Relaxed point defects in In2O3 (Ia-3)

Each is one defect in a periodic cell, named by the atoms that it adds and removes. Nearby atoms may have rearranged, and its site needn't be the most stable one. Unless it was free, the lattice is the bulk crystal's, which may come from another functional.

One interstitial Si atom (In32O48Si, charge +2), loosely relaxed in r2SCAN:
81
Lattice="0 0 -10.1578 0 10.1578 0 10.1578 0 0" pbc="T T T"
O 3.709 1.34 -9.207
O 6.462 3.763 -9.204
O 1.409 6.458 -9.184
O 8.748 8.758 -9.141
O 6.491 1.043 -8.81
O 0.917 3.675 -8.843
O 8.75 5.935 -8.801
O 6.014 6.495 -8.82
O 4.145 8.69 -8.85
O 3.69 4.098 -8.745
O 9.692 1.019 -8.556
O 1.373 9.261 -8.602
In 5.068 2.603 -7.974
In 10.041 7.352 -7.974
In 3.228 0.001 -7.621
In 7.794 0.003 -7.616
In 2.203 5.08 -7.62
In 7.203 5.08 -7.62
Si 0.432 10.157 -7.619
In 10.04 2.807 -7.267
In 5.068 7.557 -7.265
O 9.693 9.138 -6.679
O 1.375 0.896 -6.64
O 3.689 6.062 -6.492
O 4.145 1.469 -6.39
O 6.015 3.665 -6.419
O 8.749 4.223 -6.441
O 0.915 6.48 -6.397
O 6.493 9.117 -6.423
O 8.751 1.402 -6.093
O 1.409 3.699 -6.055
O 6.462 6.396 -6.037
O 3.708 8.819 -6.035
In 2.585 2.245 -5.06
In 7.569 2.924 -5.062
In 5.031 5.086 -5.069
In 2.512 7.313 -5.069
In 5.085 0.011 -5.029
In 0.012 5.065 -5.011
In 7.448 7.851 -4.911
In 10.012 0.148 -4.794
O 6.515 1.343 -4.122
O 3.634 3.771 -4.105
O 8.723 6.415 -4.109
O 1.359 8.876 -4.107
O 3.733 0.985 -3.666
O 1.02 1.51 -3.747
O 9.166 3.641 -3.731
O 6.388 4.126 -3.651
O 1.341 6.062 -3.651
O 4.079 6.523 -3.743
O 5.965 8.74 -3.687
O 8.726 9.136 -3.646
In 5.047 2.574 -2.903
In 0.004 7.579 -2.895
In 2.24 0 -2.541
In 7.19 0.001 -2.54
In 2.873 5.08 -2.54
In 7.928 5.079 -2.54
In 0.004 2.579 -2.186
In 5.046 7.583 -2.177
O 8.728 1.023 -1.432
O 5.967 1.418 -1.391
O 1.341 4.097 -1.429
O 6.388 6.032 -1.431
O 9.165 6.52 -1.35
O 3.734 9.172 -1.417
O 4.08 3.634 -1.339
O 1.02 8.649 -1.334
O 1.361 1.283 -0.975
O 8.723 3.743 -0.974
O 3.635 6.387 -0.975
O 6.516 8.816 -0.958
In 10.014 10.01 -0.284
In 7.45 2.305 -0.166
In 0.012 5.093 -0.07
In 5.086 10.147 -0.052
In 2.513 2.846 -0.014
In 5.032 5.072 -0.013
In 7.569 7.235 -0.017
In 2.586 7.913 -0.02

One interstitial Si atom (In32O48Si, charge +4), loosely relaxed in r2SCAN:
81
Lattice="0 0 -10.1578 0 10.1578 0 10.1578 0 0" pbc="T T T"
O 3.715 1.341 -9.203
O 6.465 3.759 -9.202
O 1.411 6.462 -9.19
O 8.758 8.763 -9.148
O 6.509 1.041 -8.814
O 0.913 3.676 -8.835
O 8.753 5.948 -8.792
O 6.019 6.494 -8.817
O 4.144 8.694 -8.847
O 3.689 4.098 -8.746
O 1.373 9.273 -8.604
O 9.684 1.027 -8.549
In 5.065 2.606 -7.973
In 10.055 7.358 -7.986
Si 0.428 0.002 -7.62
In 3.233 0.001 -7.62
In 7.8 0.001 -7.618
In 2.204 5.08 -7.619
In 7.203 5.079 -7.619
In 10.055 2.803 -7.252
In 5.065 7.552 -7.266
O 9.686 9.134 -6.689
O 1.374 0.891 -6.639
O 3.688 6.061 -6.492
O 4.147 1.465 -6.392
O 6.019 3.664 -6.422
O 8.752 4.212 -6.446
O 0.912 6.483 -6.403
O 6.509 9.116 -6.424
O 8.757 1.396 -6.089
O 1.412 3.698 -6.048
O 6.464 6.399 -6.036
O 3.715 8.818 -6.036
In 2.584 2.243 -5.056
In 7.569 2.926 -5.06
In 5.03 5.083 -5.069
In 2.517 7.307 -5.067
In 5.082 0.012 -5.027
In 0.011 5.065 -5.013
In 7.428 7.845 -4.891
In 10.021 0.135 -4.805
O 6.515 1.342 -4.124
O 3.633 3.768 -4.107
O 8.722 6.42 -4.112
O 1.359 8.87 -4.106
O 3.726 0.985 -3.667
O 1.004 1.497 -3.748
O 9.166 3.642 -3.727
O 6.39 4.124 -3.652
O 1.341 6.06 -3.656
O 4.083 6.523 -3.743
O 5.958 8.745 -3.683
O 8.722 9.141 -3.66
In 5.042 2.576 -2.907
In 0.006 7.575 -2.897
In 2.238 0 -2.541
In 7.184 0 -2.54
In 2.875 5.079 -2.541
In 7.927 5.078 -2.54
In 0.007 2.583 -2.184
In 5.043 7.582 -2.173
O 8.723 1.015 -1.42
O 5.96 1.413 -1.397
O 1.341 4.099 -1.425
O 6.391 6.034 -1.429
O 9.166 6.515 -1.353
O 3.727 9.172 -1.414
O 4.083 3.636 -1.338
O 1.004 8.659 -1.333
O 1.36 1.288 -0.975
O 8.723 3.737 -0.969
O 3.634 6.389 -0.974
O 6.515 8.817 -0.955
In 10.024 10.022 -0.275
In 7.43 2.313 -0.188
In 0.012 5.093 -0.067
In 5.082 10.146 -0.054
In 2.517 2.852 -0.014
In 5.032 5.074 -0.012
In 7.569 7.232 -0.02
In 2.584 7.914 -0.026

One interstitial Si atom (In32O48Si), loosely relaxed in r2SCAN:
81
Lattice="0 0 -10.1578 0 10.1578 0 10.1578 0 0" pbc="T T T"
In 5.054 5.063 -10.143
In 7.498 7.155 -10.1
In 5.166 10.156 -10.147
In 2.572 2.943 -10.02
Si 0.903 0.912 -9.25
O 3.863 1.397 -9.235
O 6.537 3.764 -9.197
O 1.412 6.588 -9.148
O 8.61 8.722 -9.102
O 9.423 1.245 -8.998
O 1.184 9.438 -8.903
O 0.928 3.876 -8.767
O 5.975 6.483 -8.784
O 4.053 8.799 -8.795
O 6.581 1.015 -8.75
O 3.757 4.146 -8.659
O 8.794 6.041 -8.725
In 5.168 2.57 -7.949
In 10.104 7.617 -7.921
In 2.941 0.142 -7.588
In 7.296 5.079 -7.585
In 2.217 5.171 -7.593
In 7.998 10.153 -7.585
In 5.069 7.655 -7.266
In 0.153 2.569 -7.227
O 8.872 4.088 -6.524
O 3.76 6.088 -6.479
O 6.42 9.209 -6.514
O 4.147 1.505 -6.407
O 6.09 3.683 -6.405
O 0.97 6.536 -6.397
O 9.204 8.754 -6.374
O 1.404 0.923 -6.287
O 8.803 1.367 -6.116
O 3.643 8.867 -6.071
O 1.509 3.755 -6.019
O 6.515 6.439 -6.049
In 5.064 0.02 -5.11
In 7.659 2.896 -5.098
In 0.023 5.051 -5.101
In 5.103 5.101 -5.063
In 2.579 7.293 -5.08
In 7.615 7.96 -5.071
In -0.001 0.015 -4.996
In 2.573 2.215 -4.993
O 6.486 1.379 -4.19
O 3.685 3.76 -4.075
O 8.742 6.396 -4.14
O 1.441 8.793 -4.118
O 6.025 8.739 -3.766
O 9.212 3.648 -3.745
O 6.442 4.113 -3.652
O 1.38 5.975 -3.678
O 4.117 6.513 -3.723
O 3.767 0.968 -3.625
O 1.017 1.413 -3.577
O 8.842 9.188 -3.558
In 0.064 7.5 -3.005
In 5.083 2.58 -2.87
In 7.158 0.063 -2.666
In 7.963 5.092 -2.552
In 2.9 5.069 -2.507
In 2.24 10.106 -2.543
In 10.155 2.58 -2.164
In 5.094 7.613 -2.201
O 8.726 1.06 -1.559
O 6.041 1.438 -1.37
O 1.368 4.055 -1.366
O 6.397 6.024 -1.425
O 1.055 8.616 -1.434
O 3.788 9.202 -1.409
O 4.091 3.641 -1.295
O 9.189 6.608 -1.322
O 8.754 3.789 -0.962
O 3.649 6.42 -0.952
O 6.611 8.844 -0.973
In 9.387 9.395 -0.767
O 1.26 1.188 -0.724
In 7.618 2.24 -0.061
In 0.015 5.168 -0.009
In 2.578 8.001 -0.009

One interstitial Si atom (In32O48Si, charge +1, atomic moments summing to 0.7 μB), loosely relaxed in r2SCAN:
81
Lattice="0 0 -10.1578 0 10.1578 0 10.1578 0 0" pbc="T T T"
In 5.15 0.004 -10.144
In 2.606 2.97 -10.082
In 5.063 5.076 -10.144
In 7.505 7.154 -10.089
Si 0.875 0.874 -9.288
O 3.777 1.38 -9.214
O 6.527 3.764 -9.193
O 1.41 6.567 -9.147
O 8.639 8.732 -9.108
O 9.459 1.278 -8.943
O 1.226 9.46 -8.881
O 6.568 1.016 -8.753
O 0.951 3.776 -8.783
O 5.982 6.483 -8.779
O 4.064 8.782 -8.793
O 3.757 4.145 -8.677
O 8.8 6.028 -8.72
In 5.146 2.569 -7.948
In 10.1 7.598 -7.912
In 2.971 0.083 -7.558
In 2.217 5.146 -7.594
In 7.281 5.08 -7.584
In 7.985 10.151 -7.578
In 5.078 7.64 -7.256
In 0.085 2.605 -7.193
O 8.85 4.112 -6.505
O 3.759 6.076 -6.484
O 6.421 9.205 -6.506
O 1.382 0.95 -6.385
O 4.147 1.486 -6.407
O 6.077 3.68 -6.406
O 0.971 6.526 -6.4
O 9.202 8.755 -6.373
O 8.783 1.37 -6.1
O 3.659 8.848 -6.05
O 1.488 3.757 -6.018
O 6.518 6.439 -6.041
In 5.076 0.019 -5.1
In 7.641 2.908 -5.087
In 0.02 5.064 -5.088
In 5.101 5.1 -5.063
In 2.58 7.28 -5.083
In 7.617 7.963 -5.061
In 0.006 0.018 -5.014
In 2.571 2.216 -5.017
O 6.484 1.384 -4.181
O 3.681 3.758 -4.088
O 8.743 6.406 -4.128
O 1.444 8.799 -4.134
O 6.037 8.743 -3.756
O 9.206 3.657 -3.743
O 1.384 5.983 -3.68
O 4.125 6.518 -3.725
O 3.765 0.97 -3.636
O 1.018 1.409 -3.596
O 6.44 4.123 -3.647
O 8.852 9.198 -3.536
In 0.074 7.505 -3.007
In 5.081 2.58 -2.883
In 7.156 0.075 -2.659
In 2.252 10.1 -2.563
In 2.909 5.077 -2.524
In 7.964 5.102 -2.548
In 10.152 2.585 -2.18
In 5.104 7.616 -2.2
O 8.734 1.054 -1.525
O 6.029 1.443 -1.364
O 1.371 4.065 -1.383
O 6.407 6.036 -1.421
O 1.052 8.641 -1.429
O 3.79 9.2 -1.409
O 4.114 3.659 -1.315
O 9.198 6.628 -1.312
O 8.755 3.79 -0.963
O 3.657 6.421 -0.959
O 6.632 8.852 -0.965
In 9.36 9.363 -0.799
O 1.284 1.226 -0.702
In 7.6 2.251 -0.063
In 0.019 5.149 -0.002
In 2.585 7.984 -0.013

One interstitial Si atom (In32O48Si, charge +3, atomic moments summing to 0.7 μB), loosely relaxed in r2SCAN:
81
Lattice="0 0 -10.1578 0 10.1578 0 10.1578 0 0" pbc="T T T"
O 3.712 1.34 -9.205
O 6.463 3.761 -9.203
O 1.41 6.46 -9.187
O 8.752 8.759 -9.144
O 6.499 1.043 -8.812
O 0.915 3.675 -8.839
O 8.751 5.94 -8.797
O 6.017 6.494 -8.818
O 4.145 8.692 -8.848
O 3.689 4.098 -8.745
O 9.689 1.022 -8.553
O 1.375 9.264 -8.601
In 5.067 2.605 -7.973
In 10.048 7.354 -7.98
Si 0.432 -0.001 -7.619
In 3.231 0.001 -7.62
In 7.796 0.001 -7.618
In 2.204 5.08 -7.62
In 7.202 5.079 -7.619
In 10.048 2.804 -7.259
In 5.067 7.554 -7.265
O 9.689 9.136 -6.684
O 1.375 0.894 -6.64
O 3.689 6.061 -6.492
O 4.146 1.467 -6.391
O 6.016 3.665 -6.42
O 8.751 4.218 -6.443
O 0.914 6.481 -6.4
O 6.501 9.116 -6.423
O 8.753 1.399 -6.092
O 1.41 3.698 -6.051
O 6.463 6.398 -6.036
O 3.712 8.819 -6.035
In 2.585 2.244 -5.058
In 7.568 2.926 -5.062
In 5.031 5.085 -5.069
In 2.515 7.31 -5.068
In 5.084 0.012 -5.027
In 0.012 5.065 -5.012
In 7.438 7.848 -4.901
In 10.017 0.143 -4.8
O 6.515 1.343 -4.122
O 3.634 3.77 -4.106
O 8.723 6.418 -4.11
O 1.359 8.873 -4.106
O 3.73 0.986 -3.666
O 1.012 1.505 -3.748
O 9.165 3.642 -3.729
O 6.389 4.126 -3.651
O 1.342 6.061 -3.653
O 4.081 6.523 -3.743
O 5.962 8.742 -3.685
O 8.724 9.139 -3.653
In 5.045 2.576 -2.905
In 0.005 7.577 -2.897
In 2.239 0 -2.541
In 7.186 0.001 -2.54
In 2.874 5.08 -2.54
In 7.927 5.079 -2.54
In 0.005 2.581 -2.184
In 5.044 7.582 -2.175
O 8.726 1.019 -1.426
O 5.963 1.416 -1.394
O 1.341 4.098 -1.428
O 6.389 6.033 -1.43
O 9.166 6.518 -1.352
O 3.73 9.172 -1.415
O 4.081 3.635 -1.338
O 1.012 8.653 -1.334
O 1.361 1.285 -0.976
O 8.723 3.74 -0.972
O 3.634 6.388 -0.974
O 6.515 8.816 -0.956
In 10.018 10.015 -0.28
In 7.44 2.309 -0.177
In 0.012 5.093 -0.069
In 5.083 10.147 -0.053
In 2.515 2.849 -0.014
In 5.032 5.073 -0.012
In 7.568 7.232 -0.019
In 2.585 7.914 -0.022
